Relaxed crystal structures

AgPdO2 (Pmmm), relaxed in r2SCAN:
{"group": "Pmmm", "cell": {"a": 3.356, "b": 2.998, "c": 5.417}, "sites": [["Pd", "1a", 0, 0, 0], ["Ag", "1h", 0.5, 0.5, 0.5], ["O", "2r", 0, 0.5, 0.2464]]}

AgPtO2 (Pmmm), relaxed in r2SCAN:
{"group": "Pmmm", "cell": {"a": 3.429, "b": 3.056, "c": 5.37}, "sites": [["Pt", "1a", 0, 0, 0], ["Ag", "1h", 0.5, 0.5, 0.5], ["O", "2r", 0, 0.5, 0.2406]]}

HgRhO2 (R-3m), relaxed in PBEsol:
{"group": "R-3m", "cell": {"a": 3.04, "c": 21.208}, "sites": [["Rh", "3a", 0, 0, 0], ["Hg", "3b", 0, 0, 0.5], ["O", "6c", 0, 0, 0.3785]]}

AgNiO2 (R-3m), relaxed in PBEsol:
{"group": "R-3m", "cell": {"a": 2.898, "c": 18.302}, "sites": [["Ni", "3a", 0, 0, 0], ["Ag", "3b", 0, 0, 0.5], ["O", "6c", 0, 0, 0.3861]]}

ZnPtO2 (Pmmm), relaxed in r2SCAN:
{"group": "Pmmm", "cell": {"a": 2.992, "b": 3.16, "c": 5.275}, "sites": [["Pt", "1a", 0, 0, 0], ["Zn", "1h", 0.5, 0.5, 0.5], ["O", "2r", 0, 0.5, 0.25]]}

CuPdO2 (Pmmm), relaxed in r2SCAN:
{"group": "Pmmm", "cell": {"a": 11.89, "b": 2.984, "c": 5.253}, "sites": [["Pd", "1a", 0, 0, 0], ["Pd", "1b", 0.5, 0, 0], ["Cu", "2i", 0.2444, 0, 0], ["Cu", "2l", 0.1247, 0.5, 0.5], ["Pd", "2l", 0.3696, 0.5, 0.5], ["O", "2r", 0, 0.5, 0.2608], ["O", "2t", 0.5, 0.5, 0.2528], ["O", "4x", 0.2426, 0.5, 0.2439]]}

MnAuO2 (C2/m), relaxed in PBEsol:
{"group": "C2/m", "cell": {"a": 5.509, "b": 2.874, "c": 6.286, "beta": 102.73}, "sites": [["Mn", "2a", 0, 0, 0], ["Au", "2d", 0.5, 0, 0.5], ["O", "4i", 0.4023, 0, 0.1651]]}

TlPdO2 (Imma), relaxed in PBEsol:
{"group": "Imma", "cell": {"a": 9.565, "b": 5.493, "c": 4.316}, "sites": [["Tl", "4e", 0, 0.25, 0.8063], ["Pd", "4c", 0.25, 0.25, 0.25], ["O", "8f", 0.3495, 0, 0]]}

PdAuO2 (Pmmm), relaxed in r2SCAN:
{"group": "Pmmm", "cell": {"a": 3.44, "b": 3.018, "c": 5.305}, "sites": [["Pd", "1a", 0, 0, 0], ["Au", "1h", 0.5, 0.5, 0.5], ["O", "2r", 0, 0.5, 0.2553]]}
